Relaxed point defects in RbErZnTe3 (Cmcm)

Each is one defect in a periodic cell, named by the atoms that it adds and removes. Nearby atoms may have rearranged, and its site needn't be the most stable one. Unless it was free, the lattice is the bulk crystal's, which may come from another functional.

Er in place of one Te atom (Er9Rb8Te23Zn8, charge -1), relaxed in r2SCAN+rVV10:
48
Lattice="6.5192 -7.9925 0 10.8654 7.9925 0 -2.1731 -7.9925 11.5067" pbc="T T T"
Er 4.437 -0.258 0.109
Er 10.888 7.823 0.064
Te 15.264 1.983 0.582
Te 10.888 2.127 0.723
Te 6.415 1.945 0.887
Te 8.863 -6.385 0.986
Rb 6.803 -3.992 2.067
Zn 4.392 -7.388 2.796
Rb 2.17 -3.908 2.821
Te 6.405 -9.118 2.948
Te 8.788 -1.005 2.933
Te 13.029 -0.956 2.875
Zn 10.897 0.677 2.904
Rb 8.589 4.014 2.937
Rb 10.828 -3.985 3.069
Zn 6.61 0.526 3.059
Te 4.714 -1.363 3.184
Zn 8.714 -7.601 3.436
Te 4.309 -5.871 4.968
Te 10.851 2.089 5.148
Te 12.933 -6.005 5.206
Te 8.157 -4.842 5.395
Er 5.676 -3.128 5.577
Er 6.783 -7.581 5.748
Er 2.202 -7.952 5.801
Er 10.367 -7.726 5.836
Er 8.742 0.073 5.839
Te 4.564 -9.772 6.368
Te 10.908 -1.994 6.437
Te 3.02 -2.613 6.513
Zn 6.406 -0.967 7.878
Zn 8.595 -8.205 8.1
Rb 6.622 -11.977 8.369
Rb 13.211 -3.984 8.483
Zn 4.357 -8.452 8.612
Te 11.069 -6.865 8.617
Te 6.26 -6.623 8.704
Zn 10.837 -0.671 8.718
Te 8.712 0.934 8.693
Te 2.09 -7.018 8.765
Rb 8.767 -4.079 8.838
Rb 4.06 -4.161 9.49
Te 8.553 -9.676 10.504
Te 6.481 -1.998 10.646
Te 4.492 -10.029 10.719
Te 10.943 -2.2 10.889
Er 10.865 -7.959 11.365
Er 6.516 -7.799 11.458

Er in place of one Te atom (Er9Rb8Te23Zn8, charge -3, atomic moments summing to 1.4 μB), relaxed in r2SCAN+rVV10:
48
Lattice="6.5192 -7.9925 0 10.8654 7.9925 0 -2.1731 -7.9925 11.5067" pbc="T T T"
Er 6.45 -7.835 0.006
Er 8.749 0.249 0.088
Te 4.481 -5.697 0.633
Te 10.799 2.318 0.623
Te 8.7 -5.828 0.744
Te 6.483 2.314 0.789
Er 12.999 -2.083 1.7
Zn 14.538 0.139 2.651
Zn 11.62 0.181 2.654
Te 6.516 -9.044 2.797
Te 4.353 -0.962 2.821
Te 8.656 -0.961 2.827
Zn 8.62 -7.432 2.885
Rb 2.207 -3.984 2.931
Zn 6.534 0.653 2.894
Rb 6.464 -3.941 3.098
Rb 10.601 -4.028 3.318
Rb 8.962 3.881 3.312
Te 4.258 -6.233 4.951
Te 11.052 1.777 5.058
Te 8.589 -6.077 5.171
Te 13.043 -5.996 5.16
Er 13.051 -0.488 5.153
Er 6.426 -8.127 5.661
Er 4.356 -0.057 5.714
Er 8.789 -0.018 5.711
Te 4.373 -10.214 6.518
Te 10.836 -2.171 6.496
Te 2.193 -2.102 6.456
Te 6.541 -1.985 6.59
Te 2.21 -6.991 8.52
Te 10.813 -6.831 8.48
Zn 4.332 -8.612 8.619
Zn 8.71 -8.513 8.589
Te 6.49 -6.964 8.573
Zn 10.913 -0.582 8.602
Te 8.757 1.075 8.575
Rb 4.354 -4.02 8.687
Rb 6.577 -12.021 8.797
Rb 13.066 -3.984 8.823
Rb 8.63 -3.934 8.84
Zn 6.473 -0.463 8.833
Te 0.005 -9.862 10.895
Te 8.724 -9.864 10.892
Te 4.393 -9.832 10.941
Te 6.45 -1.979 11.096
Er 2.177 -7.798 11.435
Er 10.906 -7.489 11.432

Er in place of one Te atom (Er9Rb8Te23Zn8, charge +2, atomic moments summing to 0.7 μB), relaxed in r2SCAN+rVV10:
48
Lattice="6.5192 -7.9925 0 10.8654 7.9925 0 -2.1731 -7.9925 11.5067" pbc="T T T"
Er 0.154 -0.06 0.068
Te 6.423 2.025 0.601
Te 8.791 -6.006 0.655
Te 4.543 -5.911 0.707
Te 10.384 2.33 1.073
Er 11.436 0.033 2.546
Rb 14.61 -3.115 2.68
Zn 6.376 0.532 2.741
Te 4.362 -1.138 2.844
Zn 14.428 0.51 2.831
Te 6.603 -9.071 2.877
Zn 8.712 -7.437 2.878
Rb 10.831 -4.113 2.912
Rb 2.2 -3.975 2.939
Te 8.632 -1.14 2.872
Rb 6.576 -4.09 2.974
Zn 9.022 1.648 3.314
Te 6.864 2.027 4.889
Te 4.453 -6.062 5.06
Te 8.837 -6.049 5.12
Te 11.052 1.829 5.08
Er 6.627 -8.086 5.696
Er 4.434 -0.139 5.696
Er 2.454 -8.113 5.781
Er 8.882 -0.235 5.867
Te 11.112 -2.207 6.255
Te 4.53 -10.193 6.402
Te 6.622 -2.128 6.386
Te 2.319 -2.094 6.588
Te 11.045 -6.926 8.511
Rb 8.81 -4.109 8.495
Zn 11.033 -0.771 8.541
Zn 6.69 -0.636 8.546
Zn 4.47 -8.721 8.61
Te 2.29 -7.072 8.584
Te 6.656 -7.056 8.635
Rb 4.469 -4.137 8.643
Te 8.89 0.931 8.607
Rb 13.242 -4.11 8.697
Rb 6.708 -12.054 8.809
Zn 8.89 -8.588 8.755
Te 6.685 -2.089 10.748
Te 10.926 -2.162 10.77
Te 4.435 -10.089 10.871
Te 8.953 -9.732 11.27
Er 11.359 -7.889 11.296
Er 2.179 -8.113 11.445
Er 6.43 -7.954 11.477

Er in place of one Te atom (Er9Rb8Te23Zn8, charge +4, atomic moments summing to 0.5 μB), loosely relaxed in r2SCAN+rVV10:
48
Lattice="6.5192 -7.9925 0 10.8654 7.9925 0 -2.1731 -7.9925 11.5067" pbc="T T T"
Te 8.759 -5.999 0.647
Te 6.349 2.054 0.619
Te 4.494 -5.921 0.662
Te 10.27 2.385 1.111
Er 11.295 0.075 2.502
Rb 14.492 -3.086 2.66
Zn 4.494 -7.345 2.841
Zn 6.296 0.584 2.767
Te 6.567 -9.084 2.859
Zn 8.726 -7.41 2.861
Rb 2.192 -4.008 2.906
Te 4.331 -1.158 2.854
Te 8.609 -1.099 2.858
Rb 6.575 -4.06 2.987
Rb 10.772 -4.095 2.952
Zn 8.928 1.693 3.348
Te 6.832 2.033 4.932
Te 11.106 1.75 4.997
Te 4.403 -6.081 5.102
Te 8.81 -6.078 5.122
Er 6.633 -8.105 5.746
Er 4.421 -0.172 5.686
Er 8.866 -0.272 5.862
Er 2.426 -8.159 5.964
Te 11.11 -2.235 6.27
Te 4.526 -10.205 6.413
Te 6.624 -2.168 6.354
Te 2.304 -2.106 6.595
Te 11.079 -6.934 8.478
Rb 8.82 -4.138 8.469
Zn 6.729 -0.673 8.489
Zn 4.476 -8.76 8.645
Te 2.287 -7.08 8.649
Te 6.624 -7.034 8.632
Zn 11.016 -0.791 8.557
Te 8.896 0.937 8.569
Zn 8.863 -8.545 8.716
Rb 4.451 -4.107 8.677
Rb 13.256 -4.104 8.679
Rb 6.704 -12.062 8.831
Te 6.734 -2.125 10.704
Te 10.924 -2.188 10.778
Te 4.439 -10.103 10.912
Er 11.41 -7.983 11.154
Te 8.953 -9.635 11.295
Er 6.336 -7.896 11.449
Er -1.979 -8.062 11.493
Er 2.159 -8.139 11.495

Er in place of one Te atom (Er9Rb8Te23Zn8, charge -2, atomic moments summing to 0.8 μB), relaxed in r2SCAN+rVV10:
48
Lattice="6.5192 -7.9925 0 10.8654 7.9925 0 -2.1731 -7.9925 11.5067" pbc="T T T"
Er 6.504 -7.852 0.069
Er 8.715 0.274 0.083
Te 4.475 -5.724 0.646
Te 10.764 2.351 0.662
Te 8.694 -5.832 0.761
Te 6.478 2.353 0.811
Er 13.028 -2.072 1.705
Zn 14.542 0.213 2.612
Zn 11.534 0.208 2.658
Te 6.552 -9.072 2.819
Te 4.368 -0.953 2.814
Te 8.649 -0.967 2.81
Zn 8.639 -7.437 2.901
Zn 6.546 0.672 2.904
Rb 2.23 -3.969 2.966
Rb 6.468 -3.95 3.094
Rb 10.609 -4.039 3.32
Rb 8.971 3.891 3.379
Te 4.257 -6.259 4.948
Te 11.067 1.738 5.023
Er 13.065 -0.533 5.086
Te 8.593 -6.086 5.179
Te 13.055 -6.024 5.188
Er 6.429 -8.127 5.686
Er 4.346 -0.078 5.703
Er 8.799 -0.063 5.69
Te 4.376 -10.206 6.53
Te 10.853 -2.19 6.487
Te 2.185 -2.085 6.513
Te 6.538 -2.054 6.495
Te 2.186 -6.99 8.519
Te 10.864 -6.834 8.495
Zn 4.321 -8.598 8.622
Zn 8.732 -8.488 8.639
Te 6.497 -6.953 8.58
Zn 10.916 -0.62 8.605
Zn 6.478 -0.491 8.637
Te 8.726 1.014 8.599
Rb 4.329 -4.041 8.68
Rb 6.566 -12.024 8.838
Rb 13.079 -3.976 8.832
Rb 8.638 -3.941 8.83
Te 0.015 -9.882 10.91
Te 4.388 -9.814 10.945
Te 6.414 -1.858 10.928
Te 8.72 -9.833 10.953
Er 2.174 -7.789 11.427
Er 10.847 -7.427 11.457

Er in place of one Te atom (Er9Rb8Te23Zn8, charge -4, atomic moments summing to 0.8 μB), relaxed in r2SCAN+rVV10:
48
Lattice="6.5192 -7.9925 0 10.8654 7.9925 0 -2.1731 -7.9925 11.5067" pbc="T T T"
Er 8.736 0.233 0.097
Te 4.481 -5.693 0.634
Te 10.898 2.2 0.587
Te 8.611 -5.904 0.693
Te 6.464 2.251 0.784
Er 12.954 -2.1 1.783
Zn 11.705 0.306 2.553
Zn 14.573 0.077 2.662
Te 6.545 -9.042 2.794
Te 8.711 -0.977 2.844
Zn 8.589 -7.403 2.882
Rb 2.215 -3.993 2.891
Te 4.321 -0.959 2.853
Zn 6.55 0.586 2.887
Rb 6.45 -3.922 3.084
Rb 10.564 -4.115 3.23
Rb 8.983 3.865 3.266
Te 4.246 -6.229 4.956
Te 11.07 1.786 5.005
Te 13.047 -5.975 5.115
Er 13.012 -0.522 5.084
Te 8.549 -6.043 5.152
Er 6.414 -8.119 5.641
Er 8.777 0.009 5.736
Er 10.875 -7.979 5.767
Te 4.358 -10.198 6.514
Te 10.822 -2.182 6.457
Te 2.2 -2.044 6.509
Te 6.516 -1.854 6.72
Te 10.671 -6.643 8.421
Te 2.232 -6.973 8.548
Te 8.909 1.182 8.514
Zn 4.324 -8.611 8.625
Zn 8.714 -8.433 8.636
Te 6.466 -6.955 8.585
Zn 10.949 -0.577 8.552
Rb 6.631 -11.952 8.8
Rb 4.38 -3.981 8.759
Rb 13.072 -4.002 8.807
Rb 8.55 -3.858 8.872
Zn 6.489 -0.268 9.041
Te -0.03 -9.885 10.844
Te 4.387 -9.852 10.946
Te 8.765 -9.875 10.91
Er 11.123 -7.65 11.28
Er 14.954 -7.954 11.35
Er 2.128 -7.832 11.447
Te 6.478 -2.347 11.428

Er in place of one Rb atom (Er9Rb7Te24Zn8, charge +2), relaxed in r2SCAN+rVV10:
48
Lattice="6.5192 -7.9925 0 10.8654 7.9925 0 -2.1731 -7.9925 11.5067" pbc="T T T"
Er 8.684 0.057 0.028
Te 4.421 -5.877 0.719
Te 8.667 -5.937 0.734
Te 6.499 2.102 0.655
Te 10.869 2.111 0.659
Te 6.514 -8.81 2.867
Zn 9.044 -7.512 2.876
Zn 4.043 -7.427 2.862
Er 6.547 -5.731 2.874
Rb 2.16 -3.852 2.873
Rb 10.821 -3.922 2.877
Te 4.537 -1.131 2.867
Te 8.65 -1.024 2.869
Te 12.904 -1.022 2.871
Zn 6.568 0.69 2.869
Zn 10.748 0.688 2.872
Rb 8.684 4.123 2.88
Te 4.41 -5.891 5.016
Te 8.656 -5.929 5.017
Te 13.015 -5.895 5.088
Te 10.864 2.107 5.084
Er 8.683 0.052 5.714
Er 4.444 -0.021 5.757
Er 12.962 0.03 5.775
Er 6.53 -8.075 5.899
Te 4.309 -9.984 6.38
Te 2.224 -2.021 6.389
Te 6.56 -2.03 6.428
Te 10.85 -1.996 6.406
Rb 6.519 -11.971 8.568
Zn 4.349 -8.579 8.625
Zn 8.7 -8.581 8.62
Te 2.181 -6.914 8.636
Te 6.528 -6.914 8.631
Te 10.871 -6.942 8.617
Rb 13.042 -3.996 8.576
Zn 6.526 -0.602 8.622
Zn 10.877 -0.579 8.62
Te 8.698 1.075 8.618
Rb 4.358 -3.984 8.673
Rb 8.696 -3.989 8.684
Te 4.379 -10.017 10.819
Te 8.665 -9.985 10.838
Te 0.05 -10 10.852
Te 6.476 -1.991 10.88
Er 8.698 -0.079 11.347
Er 2.277 -8.011 11.488
Er 10.789 -7.958 11.478

Er in place of one Rb atom (Er9Rb7Te24Zn8, charge +1, atomic moments summing to 0.7 μB), relaxed in r2SCAN+rVV10:
48
Lattice="6.5192 -7.9925 0 10.8654 7.9925 0 -2.1731 -7.9925 11.5067" pbc="T T T"
Er 8.691 0.05 0.018
Te 4.393 -5.869 0.649
Te 8.649 -5.957 0.736
Te 6.508 2.095 0.658
Te 10.86 2.115 0.66
Te 6.542 -8.854 2.873
Zn 9.044 -7.535 2.872
Zn 4.022 -7.375 2.859
Rb 2.177 -3.865 2.883
Rb 10.815 -3.923 2.858
Te 4.552 -1.14 2.869
Te 8.654 -1.033 2.866
Te 12.913 -1.011 2.864
Zn 6.575 0.682 2.87
Zn 10.752 0.681 2.867
Rb 8.691 4.126 2.889
Er 6.47 -5.866 2.953
Te 8.708 -5.928 5.015
Te 4.356 -5.885 5.109
Te 13.029 -5.905 5.088
Te 10.858 2.094 5.083
Er 8.688 0.044 5.712
Er 6.554 -7.986 5.846
Er 4.406 -0.01 5.751
Er 12.992 0.031 5.773
Te 4.337 -9.97 6.379
Te 2.212 -2.015 6.398
Te 6.552 -2.018 6.421
Te 10.859 -2.004 6.41
Rb 6.527 -11.965 8.588
Zn 4.356 -8.572 8.621
Zn 8.698 -8.579 8.618
Te 2.175 -6.913 8.643
Te 6.535 -6.913 8.647
Te 10.872 -6.93 8.61
Rb 4.353 -3.989 8.647
Rb 13.052 -3.992 8.589
Zn 6.525 -0.591 8.615
Zn 10.881 -0.583 8.618
Te 8.705 1.074 8.607
Rb 8.698 -3.992 8.651
Te 0.032 -10.009 10.843
Te 4.369 -10.002 10.823
Te 8.685 -9.98 10.846
Te 6.475 -1.995 10.862
Er 8.688 -0.06 11.36
Er 2.243 -7.997 11.502
Er 10.816 -7.928 11.472

Er in place of one Zn atom (Er9Rb8Te24Zn7, charge +1), loosely relaxed in r2SCAN+rVV10:
48
Lattice="6.5192 -7.9925 0 10.8654 7.9925 0 -2.1731 -7.9925 11.5067" pbc="T T T"
Er 13.07 -0.007 0.006
Er 17.36 0.004 0.009
Te 6.529 2.072 0.543
Te 8.661 -5.918 0.637
Te 10.894 2.045 0.628
Te 15.214 2.057 0.647
Te 6.488 -9.011 2.871
Zn 4.355 -7.345 2.869
Zn 8.563 -7.285 2.87
Rb 2.125 -4.01 2.872
Rb 10.903 -4.005 2.878
Rb 6.505 -3.933 2.878
Te 4.097 -1.08 2.868
Te 8.941 -1.1 2.872
Te 13.085 -1.019 2.871
Er 6.528 0.433 2.871
Zn 10.992 0.689 2.872
Rb 8.733 4.045 2.871
Te 4.344 -5.936 5.095
Te 8.658 -5.927 5.106
Te 10.89 2.054 5.113
Te 13.05 -5.927 5.203
Er 2.203 -7.992 5.74
Er 6.493 -7.997 5.736
Er 10.757 -8.008 5.845
Er 8.803 -0.018 5.839
Te 6.525 -1.995 6.33
Te 4.351 -10.038 6.445
Te 2.14 -2.073 6.418
Te 10.912 -2.068 6.411
Zn 8.696 -8.64 8.628
Te 2.166 -6.963 8.613
Te 6.529 -6.975 8.611
Te 10.856 -6.963 8.646
Rb 4.361 -4.039 8.578
Rb 8.685 -4.021 8.578
Zn 6.518 -0.62 8.59
Zn 10.872 -0.647 8.627
Te 8.704 1.017 8.64
Rb 6.507 -12.019 8.673
Zn 4.342 -8.617 8.661
Rb 13.048 -4.035 8.675
Te 8.729 -10.065 10.839
Te 10.825 -2.06 10.844
Te 6.522 -2.042 10.805
Te 4.338 -9.985 10.926
Er 2.065 -7.994 11.41
Er 6.625 -8.018 11.409

Zn in place of one Te atom (Er8Rb8Te23Zn9, charge +2), relaxed in r2SCAN+rVV10:
48
Lattice="6.5192 -7.9925 0 10.8654 7.9925 0 -2.1731 -7.9925 11.5067" pbc="T T T"
Er 0.051 -0.097 0.036
Er 4.384 -0.062 0.018
Er 12.99 -0.068 0.049
Er 8.687 -0.02 0.012
Te 8.711 -6.029 0.6
Te 15.223 1.926 0.58
Te 10.869 2.011 0.65
Te 6.525 2.018 0.664
Rb 6.466 -3.944 2.583
Rb 2.254 -3.953 2.732
Zn 8.632 -7.371 2.85
Rb 10.862 -3.98 2.829
Te 6.519 -9.069 2.889
Zn 4.362 -7.39 2.85
Te 13.051 -1.054 2.895
Te 8.683 -1.027 2.95
Zn 6.534 0.649 2.891
Zn 10.907 0.611 2.861
Rb 8.691 3.996 2.893
Te 4.35 -0.976 2.995
Te 8.489 -5.791 5.008
Te 11.026 2.142 5.047
Te 4.352 -5.951 5.061
Te 13.049 -6.037 5.189
Er 10.562 -7.677 5.688
Er 8.979 0.227 5.669
Er 2.242 -8.034 5.77
Er 6.455 -8.03 5.763
Te 4.359 -10.089 6.42
Te 10.806 -2.051 6.386
Te 2.274 -1.995 6.386
Zn 6.436 -1.542 6.459
Rb 6.547 -12.054 8.62
Zn 4.358 -8.657 8.645
Te 2.17 -7.045 8.648
Te 6.516 -6.992 8.634
Te 10.845 -6.999 8.62
Rb 13.06 -4.076 8.637
Te 8.731 0.955 8.611
Zn 8.652 -8.67 8.658
Rb 4.273 -4.109 8.675
Rb 8.719 -4.07 8.677
Zn 10.906 -0.732 8.656
Zn 6.521 -0.408 8.911
Te 6.504 -2.132 10.79
Te 0.041 -10.118 10.873
Te 4.373 -10.074 10.86
Te 8.663 -10.076 10.868

Zn in place of one Te atom (Er8Rb8Te23Zn9, charge +4), loosely relaxed in r2SCAN+rVV10:
48
Lattice="6.5192 -7.9925 0 10.8654 7.9925 0 -2.1731 -7.9925 11.5067" pbc="T T T"
Er 4.319 -0.002 0.025
Te 10.748 1.925 0.516
Te 8.607 -5.969 0.643
Te 6.565 2.007 0.604
Te 14.806 1.881 1.037
Zn 12.589 1.554 2.336
Zn 10.021 0.718 2.695
Rb 8.634 4.19 2.812
Te 6.634 -9.069 2.884
Zn 8.765 -7.31 2.893
Rb 6.455 -4.043 2.929
Rb 10.895 -3.992 2.884
Te 8.489 -1.236 2.873
Te 4.437 -0.913 2.861
Zn 6.54 0.724 2.862
Zn 4.881 -7.246 3.146
Rb 2.463 -3.54 3.348
Te 11.323 1.805 4.616
Te 8.716 -5.949 5.129
Te 6.675 2.047 5.102
Te 4.405 -6.044 5.306
Er 4.388 0.031 5.701
Er 6.654 -8.074 5.834
Er 8.616 -0.174 5.774
Er 2.336 -8.173 6.029
Te 10.924 -2.067 6.342
Te 4.452 -10.163 6.369
Te 6.492 -2.101 6.412
Te 2.279 -2.079 6.509
Rb 8.681 -4.061 8.532
Rb 13.043 -4.109 8.524
Zn 4.372 -8.756 8.643
Te 10.873 -6.981 8.586
Zn 6.542 -0.676 8.611
Zn 10.884 -0.719 8.634
Te 8.719 0.96 8.62
Rb 6.531 -12.096 8.695
Zn 8.671 -8.685 8.696
Te 6.515 -7.074 8.685
Te 2.19 -7.027 8.662
Rb 4.395 -4.114 8.695
Te 4.212 -10.179 10.844
Te 8.677 -10.154 10.931
Te 6.529 -2.085 10.87
Te 10.883 -2.131 10.858
Er 10.807 -8.19 11.164
Er 6.345 -8.233 11.451
Er 8.797 -0.149 11.469

Zn in place of one Te atom (Er8Rb8Te23Zn9, charge -4), loosely relaxed in r2SCAN+rVV10:
48
Lattice="6.5192 -7.9925 0 10.8654 7.9925 0 -2.1731 -7.9925 11.5067" pbc="T T T"
Er 8.756 0.041 0.048
Er 17.316 0.061 0.021
Er 13.035 -0.063 0.349
Te 4.371 -5.892 0.626
Te 10.822 2.1 0.622
Te 8.712 -5.931 0.657
Te 6.518 2.028 0.678
Te 6.508 -8.977 2.863
Zn 8.674 -7.417 2.859
Rb 2.144 -4.023 2.875
Rb 6.51 -3.962 2.867
Rb 10.914 -3.858 2.855
Zn 13.05 -1.337 2.886
Te 4.338 -1.021 2.878
Te 8.696 -0.995 2.885
Zn 11.347 0.409 2.855
Zn 14.734 0.417 2.907
Zn 6.528 0.567 2.896
Rb 8.68 4.099 2.906
Te 4.379 -5.863 5.14
Te 8.704 -5.941 5.067
Te 13.027 -5.941 5.097
Te 10.829 2.079 5.128
Er 13.037 -0.064 5.412
Er 6.451 -7.933 5.697
Er 8.75 0.05 5.731
Er 10.886 -7.961 5.807
Te 4.37 -10.008 6.445
Te 2.163 -1.99 6.375
Te 6.546 -2.018 6.403
Te 10.861 -2.036 6.41
Rb 6.55 -12.012 8.569
Zn 4.361 -8.584 8.631
Zn 8.698 -8.581 8.618
Te 2.173 -7.001 8.586
Te 6.527 -6.932 8.629
Rb 4.33 -4.02 8.581
Zn 10.829 -0.625 8.612
Te 8.692 1.074 8.632
Te 10.875 -6.991 8.674
Rb 8.71 -4.024 8.694
Rb 13.012 -4.006 8.657
Zn 6.554 -0.628 8.653
Te 8.674 -10.021 10.797
Te -0.02 -9.988 10.872
Te 4.368 -10.007 10.862
Te 6.511 -2.023 10.863
Er 2.177 -7.966 11.452

Zn in place of one Te atom (Er8Rb8Te23Zn9, charge +1, atomic moments summing to 0.5 μB), relaxed in r2SCAN+rVV10:
48
Lattice="6.5192 -7.9925 0 10.8654 7.9925 0 -2.1731 -7.9925 11.5067" pbc="T T T"
Er 8.698 0.007 0.002
Er 13.017 -0.005 0.021
Er 4.363 -0.069 0.05
Te 8.701 -6.032 0.645
Te 15.238 1.993 0.627
Te 10.867 2.06 0.642
Te 6.507 2.015 0.679
Rb 6.538 -3.951 2.718
Rb 2.238 -3.937 2.77
Zn 10.918 0.648 2.844
Te 6.52 -9.048 2.885
Zn 4.373 -7.365 2.87
Zn 8.67 -7.389 2.898
Rb 10.887 -3.981 2.874
Te 8.748 -1.014 2.884
Te 13.065 -1.017 2.891
Zn 6.559 0.613 2.893
Rb 8.681 4.017 2.873
Te 4.375 -1.008 3.021
Te 4.385 -5.931 5.093
Te 8.606 -5.879 5.086
Te 11.006 2.133 5.057
Te 13.071 -6.044 5.17
Er 8.958 0.153 5.657
Er 2.248 -8.003 5.775
Er 6.491 -8.026 5.769
Er 10.698 -7.813 5.838
Zn 6.653 -1.704 6.209
Te 4.365 -10.07 6.432
Te 10.878 -2.054 6.388
Te 2.232 -2.027 6.436
Zn 6.258 -0.662 8.519
Te 6.49 -6.966 8.633
Rb 8.641 -3.969 8.616
Te 8.607 0.857 8.581
Rb 6.493 -12.102 8.66
Zn 4.349 -8.644 8.66
Zn 8.658 -8.605 8.664
Te 2.155 -7.038 8.674
Te 10.758 -6.869 8.695
Rb 4.272 -4.085 8.675
Rb 13.067 -4.074 8.658
Zn 10.86 -0.698 8.658
Te 6.453 -2.055 10.757
Te 4.369 -10.063 10.88
Te 8.668 -10.037 10.865
Te 10.878 -2.11 10.877
Er 8.685 -0.074 11.491

Zn in place of one Te atom (Er8Rb8Te23Zn9, charge -3, atomic moments summing to 0.7 μB), loosely relaxed in r2SCAN+rVV10:
48
Lattice="6.5192 -7.9925 0 10.8654 7.9925 0 -2.1731 -7.9925 11.5067" pbc="T T T"
Er 6.464 -7.937 0.034
Er 8.741 0.033 0.038
Er 13.039 -0.048 0.387
Te 4.374 -5.892 0.635
Te 10.83 2.086 0.632
Te 8.712 -5.938 0.658
Te 6.511 2.033 0.667
Te 6.514 -8.969 2.869
Zn 8.68 -7.406 2.871
Rb 2.148 -3.984 2.876
Rb 6.518 -3.953 2.881
Rb 10.889 -3.884 2.868
Zn 13.051 -1.319 2.881
Te 4.339 -1.016 2.877
Te 8.687 -0.99 2.876
Zn 11.302 0.479 2.872
Zn 14.772 0.503 2.886
Zn 6.523 0.58 2.887
Rb 8.696 4.076 2.884
Te 4.374 -5.883 5.126
Te 8.711 -5.942 5.087
Te 13.027 -5.941 5.094
Te 10.829 2.085 5.118
Er 13.035 -0.044 5.37
Er 6.469 -7.944 5.708
Er 8.741 0.045 5.716
Er 10.884 -7.968 5.81
Te 4.354 -10.012 6.407
Te 2.169 -1.998 6.395
Te 6.55 -2.022 6.413
Te 10.873 -2.032 6.392
Rb 6.531 -12.024 8.579
Zn 4.353 -8.596 8.605
Zn 8.697 -8.601 8.648
Te 2.175 -7.004 8.562
Te 6.526 -6.945 8.63
Rb 4.337 -4.025 8.602
Rb 13.028 -4.024 8.637
Zn 10.866 -0.624 8.6
Te 8.69 1.026 8.628
Te 10.87 -7.005 8.703
Rb 8.703 -4.026 8.683
Zn 6.521 -0.63 8.663
Te 4.361 -10.011 10.841
Te 8.686 -10.028 10.84
Te -0.02 -9.993 10.86
Te 6.507 -2.024 10.879
Er 2.177 -7.971 11.451

Zn in place of one Rb atom (Er8Rb7Te24Zn9, charge +1), relaxed in r2SCAN+rVV10:
48
Lattice="6.5192 -7.9925 0 10.8654 7.9925 0 -2.1731 -7.9925 11.5067" pbc="T T T"
Er 4.37 0.034 0.017
Er 8.676 0.094 0.016
Te 10.885 2.131 0.643
Te 4.44 -5.931 0.72
Te 6.458 2.135 0.654
Te 8.504 -5.904 0.854
Zn 4.191 -7.526 2.824
Rb 2.271 -3.921 2.837
Te 6.537 -9.041 2.869
Zn 8.936 -7.569 2.912
Zn 6.554 -6.104 2.866
Rb 10.729 -3.896 2.907
Te 4.521 -1.108 2.866
Te 8.658 -0.95 2.868
Te 12.928 -1.024 2.874
Zn 6.536 0.727 2.876
Zn 10.783 0.725 2.866
Rb 8.653 4.073 2.88
Te 4.558 -5.879 4.894
Te 8.62 -5.956 5.005
Te 12.995 -5.866 5.101
Te 10.902 2.146 5.082
Er 2.171 -7.91 5.74
Er 4.395 0.006 5.747
Er 8.694 0.094 5.726
Er 6.557 -8.066 5.826
Te 4.315 -9.969 6.411
Te 2.228 -2.041 6.425
Te 6.565 -1.991 6.401
Te 10.886 -1.946 6.383
Rb 6.499 -11.947 8.638
Zn 8.704 -8.569 8.633
Te 2.174 -6.882 8.637
Te 6.531 -6.914 8.615
Te 10.872 -6.915 8.623
Rb 4.359 -3.981 8.643
Rb 8.703 -3.97 8.597
Rb 13.046 -3.983 8.597
Zn 6.524 -0.583 8.607
Zn 10.878 -0.56 8.611
Te 8.701 1.078 8.64
Zn 4.344 -8.554 8.651
Te 0.036 -9.988 10.829
Te 6.473 -2.01 10.843
Te 4.337 -9.956 10.859
Te 8.659 -9.964 10.856
Er 8.667 -0.072 11.424
Er 10.831 -7.944 11.494
